Relaxed structures from a DFT study of the reaction O-H* + Zr(NMe2)4 → O-Zr(NMe2)3* + HNMe2 (first ligand exchange) on hydroxylated monoclinic HfO2(-111), with 2.3 terminal OH and 2.3 bridging OH per nm²

They can include metastable forms and reference structures, such as a clean host or a free molecule. Learned potentials proposed many of the starting structures, and made any amorphous part.

A slab (C6H29Hf36N3O78Zr), relaxed in r2SCAN+rVV10 with the first 45 atoms held:
153
Lattice="11.8704 0 0 -4.9449 11.0328 0 0 0 30" pbc="T T F"
H 5.751 0.775 6.004
H 0.148 4.439 6
H 6.411 8.122 6.001
O 6.536 0.742 6.556
O 0.933 4.409 6.553
O 7.196 8.091 6.554
H 7.313 2.317 6.789
H 1.708 5.995 6.787
H -3.897 9.674 6.787
O 7.827 3.063 7.194
O 2.221 6.74 7.193
O -3.384 10.418 7.194
O 10.59 0.437 7.717
O 4.985 4.115 7.717
O -0.62 7.793 7.717
O 4.18 0.523 7.891
O -1.425 4.201 7.891
O 4.84 7.878 7.891
O 1.743 1.992 8.309
Hf 9.5 2.307 8.263
O 8.008 5.67 8.308
Hf 3.895 5.984 8.263
O 2.403 9.348 8.307
Hf -1.71 9.662 8.263
Hf 6.26 0.164 8.485
O 8.253 0.694 8.528
Hf 3.756 2.563 8.468
Hf 0.655 3.841 8.484
O 2.648 4.372 8.528
Hf -1.849 6.241 8.467
Hf 6.92 7.519 8.484
O -2.957 8.05 8.527
Hf 4.416 9.918 8.467
Hf 0.508 0.409 8.787
Hf 6.774 4.087 8.787
Hf 1.168 7.764 8.787
O 5.817 2.115 9.188
O 0.213 5.793 9.187
O 6.478 9.47 9.187
O -0.555 2.245 9.378
O 5.71 5.923 9.378
O 0.105 9.6 9.378
O 8.502 3.201 9.729
O 2.897 6.879 9.728
O -2.708 10.556 9.728
O 3.697 2.761 10.431
O -1.908 6.451 10.44
O 4.363 10.119 10.433
O 6.607 0.147 10.789
O 1.007 3.825 10.789
O 7.287 7.507 10.803
O 0.207 0.29 10.94
O 6.473 3.981 10.937
O 0.864 7.663 10.948
Hf 5.492 1.974 11.289
Hf -0.126 5.668 11.318
Hf 6.158 9.328 11.293
Hf -0.269 2.274 11.529
Hf 6.001 5.963 11.539
O 4.222 0.413 11.625
O -1.384 4.083 11.606
O 4.884 7.773 11.603
Hf 0.387 9.639 11.602
O 9.623 1.676 11.664
Hf 8.511 3.488 11.746
O 4.02 5.367 11.671
Hf 2.901 7.182 11.744
O -1.584 9.03 11.698
Hf -2.686 10.839 11.751
Hf 8.358 0.119 11.974
Hf 2.756 3.808 11.966
Hf -2.816 7.448 12.024
O 1.777 1.781 12.342
O 8.04 5.465 12.363
O 2.428 9.164 12.351
O 7.225 1.946 12.502
O 1.631 5.64 12.503
O -3.966 9.303 12.532
O 4.556 3.013 12.832
O 5.21 10.358 12.84
O -1.062 6.637 12.885
O -0.279 2.528 13.559
O 5.994 6.235 13.565
O 0.361 9.898 13.636
O 8.803 3.485 13.894
O 3.205 7.219 13.901
O 2.405 3.676 14.046
O -2.391 10.877 13.972
O -3.162 7.33 14.143
O 3.097 11.03 14.077
Hf 1.474 1.682 14.464
Hf 7.731 5.345 14.489
Hf 2.102 9.046 14.489
O 6.25 8.75 14.729
O 5.602 1.421 14.811
Hf 7.594 1.928 14.799
Hf 4.498 3.258 14.781
O -0.001 5.04 14.808
Hf 2.005 5.607 14.781
Hf -3.653 9.289 14.759
Hf 5.14 10.565 14.8
O 0.232 0.095 14.992
Hf -1.27 3.435 15.021
O 6.519 3.782 14.999
Hf -1.1 6.824 14.956
Hf 4.989 7.155 15.019
O 0.921 7.435 14.996
Hf -0.621 10.925 15.207
O 4.071 5.255 15.337
O 9.676 1.563 15.424
O 3.254 1.763 15.5
O 9.488 5.242 15.547
O -1.525 8.922 15.469
O 3.926 9.021 15.567
O 0.435 2.676 16.094
O 6.673 6.39 16.103
O 1.176 10.089 16.089
H 1.016 3.384 16.449
H 7.182 7.135 16.486
H 1.702 10.832 16.484
O 1.853 5.061 16.742
O 7.37 1.355 16.75
O -3.807 8.772 16.75
H 0.987 5.23 17.124
H 1.628 0.371 17.23
H 8.204 1.311 17.226
N -0.941 6.928 17.322
H 0.413 8.567 17.42
N -1.261 10.845 17.507
Zr -2.085 8.8 17.611
H 1.185 7.051 17.691
H 2.662 1.66 17.828
C 2.476 0.584 17.886
H -2.379 5.512 17.934
C 0.251 7.584 17.889
H -0.732 4.895 17.974
H 5.11 1.235 18.202
C -1.349 5.792 18.152
C 4.751 0.225 18.435
H 0.661 10.587 18.379
H 2.174 0.34 18.915
H 0.158 7.7 18.978
H -1.267 6.036 19.218
H 7.492 7.896 19.181
H 4.377 0.233 19.466
N -2.435 8.571 19.649
C 8.143 8.036 20.048
H -0.619 9.174 20.523
H 8.246 7.063 20.552
H 7.626 8.711 20.745
C -1.593 8.771 20.806
H -1.421 7.831 21.355
H -2.048 9.476 21.518

A slab (C6H29Hf36N3O78Zr), relaxed in r2SCAN+rVV10 with the first 45 atoms held:
153
Lattice="11.8704 0 0 -4.9449 11.0328 0 0 0 30" pbc="T T F"
H 5.751 0.775 6.004
H 0.148 4.439 6
H 6.411 8.122 6.001
O 6.536 0.742 6.556
O 0.933 4.409 6.553
O 7.196 8.091 6.554
H 7.313 2.317 6.789
H 1.708 5.995 6.787
H -3.897 9.674 6.787
O 7.827 3.063 7.194
O 2.221 6.74 7.193
O -3.384 10.418 7.194
O 10.59 0.437 7.717
O 4.985 4.115 7.717
O -0.62 7.793 7.717
O 4.18 0.523 7.891
O -1.425 4.201 7.891
O 4.84 7.878 7.891
O 1.743 1.992 8.309
Hf 9.5 2.307 8.263
O 8.008 5.67 8.308
Hf 3.895 5.984 8.263
O 2.403 9.348 8.307
Hf -1.71 9.662 8.263
Hf 6.26 0.164 8.485
O 8.253 0.694 8.528
Hf 3.756 2.563 8.468
Hf 0.655 3.841 8.484
O 2.648 4.372 8.528
Hf -1.849 6.241 8.467
Hf 6.92 7.519 8.484
O -2.957 8.05 8.527
Hf 4.416 9.918 8.467
Hf 0.508 0.409 8.787
Hf 6.774 4.087 8.787
Hf 1.168 7.764 8.787
O 5.817 2.116 9.188
O 0.213 5.793 9.187
O 6.478 9.47 9.187
O -0.556 2.245 9.378
O 5.71 5.923 9.378
O 0.104 9.6 9.378
O 8.502 3.201 9.728
O 2.897 6.879 9.728
O -2.708 10.556 9.728
O 3.696 2.756 10.43
O -1.91 6.452 10.44
O 4.363 10.117 10.433
O 6.607 0.144 10.789
O 1.005 3.824 10.788
O 7.286 7.508 10.805
O 0.208 0.291 10.94
O 6.473 3.98 10.936
O 0.864 7.663 10.948
Hf 5.493 1.972 11.287
Hf -0.13 5.669 11.318
Hf 6.159 9.329 11.294
Hf -0.269 2.275 11.531
Hf 6.001 5.962 11.537
O 4.222 0.414 11.627
O -1.385 4.082 11.605
O 4.885 7.773 11.609
Hf 0.386 9.638 11.603
O 9.623 1.676 11.664
Hf 8.511 3.488 11.746
O 4.019 5.366 11.663
Hf 2.901 7.181 11.743
O -1.585 9.033 11.698
Hf -2.686 10.842 11.754
Hf 8.359 0.118 11.974
Hf 2.756 3.807 11.959
Hf -2.814 7.45 12.027
O 1.775 1.783 12.348
O 8.037 5.467 12.363
O 2.429 9.16 12.353
O 7.225 1.943 12.5
O 1.63 5.639 12.5
O -3.965 9.306 12.535
O 4.562 3.018 12.825
O 5.211 10.359 12.841
O -1.063 6.64 12.883
O -0.28 2.532 13.561
O 5.98 6.217 13.568
O 0.36 9.895 13.637
O 8.797 3.481 13.893
O 3.205 7.203 13.901
O 2.419 3.684 14.036
O -2.393 10.884 13.981
O -3.166 7.33 14.145
O 3.095 11.027 14.076
Hf 1.468 1.693 14.478
Hf 7.73 5.343 14.486
Hf 2.1 9.044 14.487
O 6.251 8.749 14.731
O 5.597 1.424 14.803
Hf 7.593 1.926 14.796
Hf 4.502 3.259 14.772
O 0 5.042 14.794
Hf 1.985 5.604 14.772
Hf -3.651 9.292 14.764
Hf 5.139 10.565 14.799
O 0.231 0.097 14.996
Hf -1.269 3.435 15.03
O 6.516 3.782 15.004
Hf -1.104 6.822 14.964
Hf 4.989 7.156 15.017
O 0.922 7.434 14.997
Hf -0.623 10.926 15.21
O 9.671 1.559 15.42
O 4.061 5.264 15.4
O 3.256 1.777 15.506
O 9.486 5.238 15.534
O -1.526 8.923 15.468
O 3.924 9.017 15.564
O 0.422 2.689 16.092
O 6.672 6.39 16.102
O 1.177 10.089 16.084
H 0.951 3.446 16.465
H 7.184 7.133 16.486
H 1.702 10.831 16.483
O 7.363 1.36 16.749
O 1.771 4.936 16.71
O -3.805 8.771 16.756
H 1.637 0.37 17.227
H 8.196 1.318 17.227
H 2.616 4.852 17.162
N -0.97 6.916 17.31
H 0.491 8.468 17.378
N -1.254 10.84 17.5
Zr -2.08 8.787 17.614
H 1.125 6.866 17.678
H 2.671 1.653 17.834
C 2.485 0.576 17.885
H -0.658 4.908 17.913
H -2.357 5.435 17.893
C 0.26 7.509 17.863
C -1.338 5.747 18.116
H 5.113 1.217 18.229
C 4.755 0.201 18.439
H 0.667 10.566 18.368
H 2.183 0.324 18.911
H 0.173 7.651 18.95
H -1.268 5.979 19.186
H 7.472 8.064 19.226
H 4.379 0.183 19.469
N -2.404 8.6 19.661
C 8.14 8.177 20.084
H -0.542 9.091 20.507
H 8.174 7.214 20.614
C -1.539 8.764 20.807
H 7.683 8.909 20.767
H -1.43 7.827 21.374
H -1.937 9.515 21.506

A slab (C6H29Hf36N3O78Zr), relaxed in r2SCAN+rVV10 with the first 45 atoms held:
153
Lattice="11.8704 0 0 -4.9449 11.0328 0 0 0 30" pbc="T T F"
H 5.751 0.775 6.004
H 0.148 4.439 6
H 6.411 8.122 6.001
O 6.536 0.742 6.556
O 0.933 4.409 6.553
O 7.196 8.091 6.554
H 7.313 2.317 6.789
H 1.708 5.995 6.787
H -3.897 9.674 6.787
O 7.827 3.063 7.194
O 2.221 6.74 7.193
O -3.384 10.418 7.194
O 10.59 0.437 7.717
O 4.985 4.115 7.717
O -0.62 7.793 7.717
O 4.18 0.523 7.891
O -1.425 4.201 7.891
O 4.84 7.878 7.891
O 1.743 1.992 8.309
Hf 9.5 2.307 8.263
O 8.008 5.67 8.308
Hf 3.895 5.984 8.263
O 2.403 9.348 8.307
Hf -1.71 9.662 8.263
Hf 6.26 0.164 8.485
O 8.253 0.694 8.528
Hf 3.756 2.563 8.468
Hf 0.655 3.841 8.484
O 2.648 4.372 8.528
Hf -1.849 6.241 8.467
Hf 6.92 7.519 8.484
O -2.957 8.05 8.527
Hf 4.416 9.918 8.467
Hf 0.508 0.409 8.787
Hf 6.774 4.087 8.787
Hf 1.168 7.764 8.787
O 5.817 2.116 9.188
O 0.213 5.793 9.187
O 6.478 9.47 9.187
O -0.556 2.245 9.378
O 5.71 5.923 9.378
O 0.104 9.6 9.378
O 8.502 3.201 9.728
O 2.897 6.879 9.728
O -2.708 10.556 9.728
O 3.697 2.764 10.431
O -1.906 6.44 10.432
O 4.362 10.119 10.436
O 6.614 0.144 10.789
O 1.007 3.826 10.784
O 7.273 7.515 10.795
O 0.203 0.29 10.939
O 6.47 3.983 10.946
O 0.864 7.654 10.936
Hf 5.496 1.979 11.291
Hf -0.11 5.652 11.29
Hf 6.147 9.33 11.292
Hf -0.272 2.274 11.543
Hf 0.387 9.628 11.54
O 4.222 0.412 11.607
O -1.379 4.09 11.62
Hf 5.998 5.961 11.595
O 4.884 7.768 11.613
O 9.625 1.678 11.682
O 4.024 5.357 11.692
O -1.598 9.036 11.676
Hf -2.697 10.853 11.745
Hf 8.505 3.508 11.761
Hf 2.917 7.172 11.757
Hf 8.361 0.121 11.984
Hf 2.756 3.792 11.976
Hf -2.852 7.458 11.982
O 1.766 1.789 12.342
O 8.038 5.484 12.358
O 2.429 9.145 12.353
O 7.234 1.958 12.496
O 1.636 5.632 12.5
O -3.991 9.305 12.546
O 4.545 2.995 12.834
O -1.047 6.688 12.831
O 5.218 10.329 12.864
O -0.288 2.519 13.571
O 5.99 6.246 13.621
O 0.37 9.881 13.569
O 8.794 3.52 13.927
O -2.398 10.881 13.908
O 3.202 7.204 13.954
O 8.024 0.003 14.063
O 2.401 3.637 14.06
O -3.158 7.355 14.084
Hf 1.469 1.691 14.502
Hf 2.125 9.033 14.493
Hf 7.687 5.393 14.56
O 5.602 1.378 14.731
O -0.008 5.062 14.699
Hf -3.607 9.294 14.743
Hf 7.589 1.932 14.8
Hf 4.488 3.199 14.793
Hf 1.99 5.597 14.77
Hf -1.099 6.874 14.789
Hf 5.152 10.596 14.817
O 0.259 0.102 14.986
Hf -1.268 3.475 15.02
O 6.497 3.755 15.027
O 0.899 7.443 15.011
O 6.285 8.783 15.004
Hf -0.59 10.829 15.031
Hf 4.968 7.147 15.21
O 4.037 5.176 15.344
O 9.662 1.571 15.424
O -1.546 8.935 15.418
O 3.901 9.081 15.514
O 3.262 1.657 15.575
O -2.318 5.344 15.57
O 0.411 2.717 16.091
O 6.791 6.392 16.092
O 1.077 10.066 16.1
H 0.924 3.482 16.472
H 1.599 10.818 16.489
O 7.314 1.322 16.735
O 1.678 5.006 16.706
O -3.646 8.817 16.837
H -2.716 8.852 17.1
H 8.129 1.266 17.241
H 2.498 4.895 17.194
H 5.76 10.209 17.355
N 4.685 7.13 17.464
H 5.404 5.132 17.62
H 3.587 8.915 17.743
H -2.358 6.565 17.811
Zr 6.89 7.543 17.877
H 2.651 7.435 17.971
C 3.63 7.905 18.135
C 4.789 5.848 18.167
H 3.802 5.406 18.343
C 5.827 10.353 18.442
H 11.442 0.178 18.597
H 9.466 5.042 18.672
C -2.57 6.123 18.791
H 4.824 10.635 18.8
N 6.328 9.152 19.064
H 5.201 5.979 19.187
N 7.943 6.418 19.212
H 3.81 7.95 19.216
H -1.828 6.506 19.506
H 7.653 4.676 20.376
C 7.614 5.772 20.46
C 6.434 9.316 20.496
H 6.612 6.05 20.794
H 7.076 10.173 20.757
H 6.868 8.426 20.955
H 5.453 9.498 20.964
H 8.314 6.066 21.254

A slab (C8H36Hf36N4O78Zr), relaxed in r2SCAN+rVV10 with the first 45 atoms held:
163
Lattice="11.8704 0 0 -4.9449 11.0328 0 0 0 27.5" pbc="T T F"
H 5.751 0.775 6.004
H 0.148 4.439 6
H 6.411 8.122 6.001
O 6.536 0.742 6.556
O 0.933 4.409 6.553
O 7.196 8.091 6.554
H 7.313 2.317 6.789
H 1.708 5.995 6.787
H -3.897 9.674 6.787
O 7.827 3.063 7.194
O 2.221 6.74 7.193
O -3.384 10.418 7.194
O 10.59 0.437 7.717
O 4.985 4.115 7.717
O -0.62 7.793 7.717
O 4.18 0.523 7.891
O -1.425 4.201 7.891
O 4.84 7.878 7.891
O 1.743 1.992 8.309
Hf 9.5 2.307 8.263
O 8.008 5.67 8.308
Hf 3.895 5.984 8.263
O 2.403 9.348 8.307
Hf -1.71 9.662 8.263
Hf 6.26 0.164 8.485
O 8.253 0.694 8.528
Hf 3.756 2.563 8.468
Hf 0.655 3.841 8.484
O 2.648 4.372 8.528
Hf -1.849 6.241 8.467
Hf 6.92 7.519 8.484
O -2.957 8.05 8.527
Hf 4.416 9.918 8.467
Hf 0.508 0.409 8.787
Hf 6.774 4.087 8.787
Hf 1.168 7.764 8.787
O 5.817 2.115 9.188
O 0.213 5.793 9.187
O 6.478 9.47 9.187
O -0.555 2.245 9.378
O 5.71 5.923 9.378
O 0.105 9.6 9.378
O 8.502 3.201 9.728
O 2.897 6.879 9.728
O -2.708 10.556 9.728
O 3.703 2.768 10.427
O -1.904 6.466 10.441
O 4.37 10.132 10.427
O 6.607 0.142 10.793
O 1.01 3.835 10.783
O 7.296 7.516 10.807
O 0.205 0.291 10.946
O 6.474 3.986 10.938
O 0.861 7.662 10.953
Hf 5.496 1.975 11.286
Hf -0.129 5.673 11.322
Hf 6.161 9.326 11.283
Hf -0.267 2.286 11.527
Hf 6.004 5.972 11.536
O 4.224 0.413 11.607
O -1.395 4.085 11.561
O 4.879 7.769 11.554
Hf 0.377 9.639 11.622
O 9.636 1.667 11.704
Hf 8.514 3.492 11.75
O 4.031 5.368 11.688
Hf 2.904 7.182 11.747
O -1.593 9.033 11.706
Hf -2.681 10.853 11.748
Hf 8.355 0.113 11.966
Hf 2.759 3.813 11.956
Hf -2.808 7.443 12.036
O 1.783 1.796 12.324
O 2.42 9.163 12.349
O 8.034 5.471 12.364
O 7.225 1.947 12.496
O 1.632 5.638 12.508
O -3.971 9.317 12.55
O 4.555 2.997 12.828
O 5.17 10.259 12.843
O -1.073 6.617 12.902
O -0.239 2.652 13.536
O 6.024 6.343 13.563
O 0.332 9.878 13.664
O 8.819 3.488 13.892
O 3.232 7.206 13.9
O 2.438 3.695 14.038
O -2.333 10.902 13.953
O 8.039 0.007 14.065
O -3.154 7.372 14.163
Hf 1.49 1.721 14.443
Hf 7.737 5.361 14.491
Hf 2.11 9.04 14.472
O 0.185 0.176 14.714
Hf -3.601 9.375 14.702
O 5.595 1.419 14.842
Hf 7.598 1.934 14.785
Hf 4.504 3.25 14.776
Hf 2.001 5.616 14.777
Hf 5.133 10.584 14.78
O 6.513 3.784 14.927
O 0.014 5.062 14.869
Hf -1.253 3.454 15.029
Hf -1.114 6.844 15.004
O 0.925 7.442 14.978
O 6.337 8.816 14.996
Hf 5.027 7.168 15.059
Hf -0.616 10.923 15.298
O 9.69 1.559 15.407
O 4.094 5.279 15.39
O 3.252 1.763 15.518
O 9.483 5.249 15.542
O 3.931 9.015 15.542
O -1.617 8.886 15.599
O 0.434 2.648 16.092
O 6.693 6.322 16.084
O 1.229 10.098 16.059
H 0.976 3.389 16.472
H 1.742 10.821 16.494
O 1.838 4.909 16.706
H 7.232 6.871 16.738
O -3.482 10.069 16.705
O 7.395 1.428 16.751
H -4.171 10.65 17.032
H 2.692 4.83 17.141
H 8.234 1.396 17.219
H 0.505 8.488 17.231
N -0.942 6.933 17.334
H 6.325 9.198 17.414
H 2.191 1.09 17.589
H 1.169 6.905 17.567
N -1.013 10.868 17.648
H -0.266 4.99 17.794
H -2.036 5.201 17.844
C 0.319 7.562 17.775
Zr -2.123 8.8 17.813
C 3.112 0.959 18.147
H 3.665 1.904 18.066
C -1.081 5.67 18.07
H 5.662 7.724 18.106
N 7.779 7.822 18.103
C 6.477 8.464 18.202
H 5.693 0.786 18.385
H 0.837 10.061 18.373
C 0.17 10.9 18.54
H 7.104 5.936 18.811
H 0.322 7.761 18.852
C 7.784 6.75 19.103
H 2.877 0.825 19.208
H -1.014 5.828 19.155
H 8.775 6.329 19.235
H 6.323 8.948 19.179
H -3.503 10.048 19.564
H -0.153 10.867 19.587
N -1.826 8.78 19.867
H 7.45 7.118 20.084
C -2.889 9.625 20.376
H -0.259 7.598 20.622
H -2.499 10.484 20.942
C -1.041 8.276 20.963
H -3.579 9.074 21.033
H -0.556 9.087 21.529
H -1.668 7.719 21.677

A slab (C8H36Hf36N4O78Zr), relaxed in r2SCAN+rVV10 with the first 45 atoms held:
163
Lattice="11.8704 0 0 -4.9449 11.0328 0 0 0 27.5" pbc="T T F"
H 5.751 0.775 6.004
H 0.148 4.439 6
H 6.411 8.122 6.001
O 6.536 0.742 6.556
O 0.933 4.409 6.553
O 7.196 8.091 6.554
H 7.313 2.317 6.789
H 1.708 5.995 6.787
H -3.897 9.674 6.787
O 7.827 3.063 7.194
O 2.221 6.74 7.193
O -3.384 10.418 7.194
O 10.59 0.437 7.717
O 4.985 4.115 7.717
O -0.62 7.793 7.717
O 4.18 0.523 7.891
O -1.425 4.201 7.891
O 4.84 7.878 7.891
O 1.743 1.992 8.309
Hf 9.5 2.307 8.263
O 8.008 5.67 8.308
Hf 3.895 5.984 8.263
O 2.403 9.348 8.307
Hf -1.71 9.662 8.263
Hf 6.26 0.164 8.485
O 8.253 0.694 8.528
Hf 3.756 2.563 8.468
Hf 0.655 3.841 8.484
O 2.648 4.372 8.528
Hf -1.849 6.241 8.467
Hf 6.92 7.519 8.484
O -2.957 8.05 8.527
Hf 4.416 9.918 8.467
Hf 0.508 0.409 8.787
Hf 6.774 4.087 8.787
Hf 1.168 7.764 8.787
O 5.817 2.115 9.188
O 0.213 5.793 9.187
O 6.478 9.47 9.187
O -0.555 2.245 9.378
O 5.71 5.923 9.378
O 0.105 9.6 9.378
O 8.502 3.201 9.728
O 2.897 6.879 9.728
O -2.708 10.556 9.728
O 3.697 2.754 10.425
O -1.906 6.466 10.446
O 4.367 10.12 10.434
O 6.608 0.138 10.789
O 1.003 3.834 10.787
O 7.292 7.515 10.809
O 0.206 0.284 10.944
O 6.475 3.984 10.936
O 0.862 7.665 10.95
Hf 5.495 1.969 11.282
Hf -0.139 5.677 11.334
Hf 6.163 9.327 11.293
Hf -0.268 2.278 11.522
Hf 6.003 5.97 11.529
O 4.224 0.411 11.629
O -1.39 4.083 11.588
O 4.879 7.778 11.595
Hf 0.385 9.637 11.613
O 9.629 1.667 11.673
Hf 8.513 3.482 11.746
O 4.02 5.377 11.672
Hf 2.895 7.189 11.745
O -1.589 9.03 11.701
Hf -2.685 10.842 11.753
Hf 2.756 3.817 11.946
Hf 8.357 0.11 11.977
Hf -2.802 7.443 12.047
O 1.773 1.784 12.33
O 8.043 5.468 12.361
O 2.421 9.164 12.362
O 7.224 1.935 12.491
O 1.623 5.65 12.509
O -3.968 9.301 12.564
O 4.568 3.022 12.808
O -1.072 6.626 12.924
O 5.211 10.329 12.853
O -0.265 2.58 13.543
O 6.011 6.286 13.549
O 0.338 9.861 13.653
O 8.8 3.464 13.877
O 3.184 7.215 13.908
O 2.422 3.701 14.004
O -2.378 10.888 13.961
O 3.092 11.027 14.078
O -3.149 7.351 14.185
Hf 1.467 1.709 14.457
Hf 7.733 5.334 14.469
Hf 2.08 9.042 14.511
Hf 4.509 3.268 14.749
O 5.603 1.43 14.808
Hf 7.598 1.923 14.791
Hf 1.987 5.601 14.78
Hf -3.602 9.318 14.756
Hf 5.143 10.572 14.803
O 0.006 5.074 14.892
O 6.285 8.776 14.863
O 0.246 0.106 14.976
Hf -1.262 3.442 15.025
O 6.521 3.787 14.976
Hf 4.989 7.168 15.004
Hf -1.13 6.856 15.064
O 0.915 7.438 15.096
Hf -0.637 10.941 15.229
O 9.691 1.558 15.406
O 3.255 1.799 15.447
O 4.11 5.286 15.353
O 9.477 5.21 15.495
O -1.584 8.976 15.604
O 3.92 9.024 15.561
O 0.421 2.675 16.072
O 6.669 6.367 16.095
O 1.163 10.101 16.101
H 0.999 3.403 16.447
H 7.219 7.1 16.424
H 1.704 10.835 16.485
O 1.949 4.729 16.638
O 7.408 1.373 16.745
O -3.751 8.796 16.817
H 1.583 0.249 17.127
H 2.808 4.67 17.063
H 8.248 1.335 17.209
H 7.317 9.004 17.304
N -1.262 6.845 17.402
N 3.701 0.029 17.459
H 2.424 1.726 17.567
H 0.847 6.918 17.601
C 2.387 0.651 17.749
H 0.149 5.31 17.736
H 8.571 6.258 17.666
H 4.663 1.853 17.941
H -2.128 4.994 17.981
C -0.005 6.361 17.986
Zr -1.801 8.949 18.001
H 5.676 0.43 18.147
C -2.312 6.071 18.081
H 1.196 9.324 18.19
C 4.664 0.798 18.257
H 2.104 0.51 18.797
H 7.261 7.489 18.845
H -0.018 6.456 19.077
H -2.326 6.297 19.157
C 1.029 9.089 19.243
H 4.399 0.77 19.322
H 6.477 8.993 19.387
H 1.63 8.197 19.48
N -0.377 8.86 19.523
N -3.265 8.976 19.515
C 7.327 8.305 19.566
H 1.432 9.917 19.846
H -3.986 10.706 20.512
H 7.148 7.865 20.559
C -3.198 9.938 20.598
H -2.233 10.446 20.617
C -0.512 8.395 20.888
H 0.146 7.533 21.076
H -1.536 8.089 21.095
H -0.223 9.171 21.614
H -3.336 9.456 21.578

A slab (C8H36Hf36N4O78Zr), relaxed in r2SCAN+rVV10 with the first 45 atoms held:
163
Lattice="11.8704 0 0 -4.9449 11.0328 0 0 0 27.5" pbc="T T F"
H 5.751 0.775 6.004
H 0.148 4.439 6
H 6.411 8.122 6.001
O 6.536 0.742 6.556
O 0.933 4.409 6.553
O 7.196 8.091 6.554
H 7.313 2.317 6.789
H 1.708 5.995 6.787
H -3.897 9.674 6.787
O 7.827 3.063 7.194
O 2.221 6.74 7.193
O -3.384 10.418 7.194
O 10.59 0.437 7.717
O 4.985 4.115 7.717
O -0.62 7.793 7.717
O 4.18 0.523 7.891
O -1.425 4.201 7.891
O 4.84 7.878 7.891
O 1.743 1.992 8.309
Hf 9.5 2.307 8.263
O 8.008 5.67 8.308
Hf 3.895 5.984 8.263
O 2.403 9.348 8.307
Hf -1.71 9.662 8.263
Hf 6.26 0.164 8.485
O 8.253 0.694 8.528
Hf 3.756 2.563 8.468
Hf 0.655 3.841 8.484
O 2.648 4.372 8.528
Hf -1.849 6.241 8.467
Hf 6.92 7.519 8.484
O -2.957 8.05 8.527
Hf 4.416 9.918 8.467
Hf 0.508 0.409 8.787
Hf 6.774 4.087 8.787
Hf 1.168 7.764 8.787
O 5.817 2.115 9.188
O 0.213 5.793 9.187
O 6.478 9.47 9.187
O -0.555 2.245 9.378
O 5.71 5.923 9.378
O 0.105 9.6 9.378
O 8.502 3.201 9.728
O 2.897 6.879 9.728
O -2.708 10.556 9.728
O 3.705 2.771 10.425
O -1.901 6.473 10.441
O 4.371 10.142 10.429
O 6.611 0.142 10.795
O 1.01 3.835 10.783
O 7.298 7.52 10.804
O 0.204 0.292 10.947
O 6.473 3.986 10.94
O 0.862 7.665 10.954
Hf 5.502 1.973 11.283
Hf -0.13 5.673 11.321
Hf 6.159 9.329 11.281
Hf -0.269 2.288 11.531
Hf 6.007 5.977 11.535
O 4.876 7.768 11.536
O 4.225 0.41 11.595
O -1.397 4.086 11.551
Hf 0.379 9.642 11.622
O 9.637 1.668 11.713
O 4.037 5.363 11.701
Hf 2.907 7.179 11.744
O -1.587 9.034 11.714
Hf -2.68 10.854 11.748
Hf 8.512 3.493 11.75
Hf 8.353 0.118 11.98
Hf 2.757 3.809 11.952
Hf -2.807 7.447 12.034
O 1.782 1.797 12.321
O 2.423 9.162 12.346
O 8.037 5.477 12.357
O 7.225 1.949 12.498
O 1.632 5.639 12.505
O -3.97 9.317 12.55
O 4.54 2.96 12.827
O 5.16 10.246 12.846
O -1.073 6.614 12.902
O -0.23 2.676 13.537
O 6.039 6.385 13.555
O 0.351 9.907 13.673
O 8.834 3.505 13.891
O 3.241 7.208 13.895
O -2.32 10.903 13.948
O 2.442 3.7 14.035
O 8.027 0.008 14.089
O -3.145 7.381 14.163
Hf 1.49 1.724 14.437
Hf 7.749 5.375 14.481
Hf 2.132 9.033 14.458
O 0.196 0.172 14.69
Hf -3.593 9.381 14.704
Hf 7.637 1.97 14.805
Hf 4.505 3.258 14.763
O 6.495 3.817 14.82
Hf 2.002 5.617 14.775
Hf 5.14 10.581 14.781
O 0.019 5.063 14.879
O 5.625 1.443 14.957
Hf -1.251 3.452 15.047
Hf -1.109 6.845 15.003
O 0.93 7.444 14.964
O 6.352 8.816 15.025
Hf 5.036 7.171 15.061
O 9.719 1.53 15.333
Hf -0.609 10.935 15.295
O 4.101 5.28 15.386
O 3.252 1.761 15.506
O 9.49 5.259 15.539
O 3.932 9.005 15.549
O -1.607 8.894 15.604
O 0.443 2.641 16.094
O 6.694 6.309 16.092
O 1.237 10.064 16.067
H 0.985 3.38 16.476
H 1.767 10.634 16.635
O 1.85 4.905 16.704
H 7.234 6.865 16.731
O -3.456 10.1 16.705
O 7.633 2.047 16.809
H -4.152 10.672 17.036
H 2.707 4.833 17.134
H 0.523 8.466 17.233
H 6.865 2.408 17.257
N -0.943 6.933 17.337
H 6.344 9.223 17.419
H 2.241 1.119 17.594
H 1.168 6.873 17.561
N -0.975 10.886 17.644
H -0.288 4.979 17.781
H -2.054 5.209 17.844
C 0.329 7.541 17.776
Zr -2.112 8.812 17.81
H 3.724 1.929 18.05
C 3.166 0.986 18.144
C -1.094 5.667 18.066
H 5.681 7.748 18.109
N 7.798 7.848 18.111
C 6.495 8.488 18.206
H 5.784 0.751 18.336
H 0.832 10.018 18.406
C 0.211 10.899 18.524
H 7.129 5.961 18.825
H 0.34 7.733 18.855
C 7.805 6.78 19.115
H 2.94 0.861 19.209
H -1.014 5.818 19.151
H 6.34 8.972 19.183
H 8.797 6.363 19.251
H -3.472 10.081 19.551
H -0.099 10.938 19.575
N -1.796 8.813 19.863
H 7.467 7.15 20.093
C -2.861 9.66 20.366
H -0.231 7.634 20.624
H -2.474 10.522 20.931
C -1.012 8.314 20.962
H -3.553 9.112 21.022
H -0.527 9.127 21.525
H -1.639 7.76 21.678
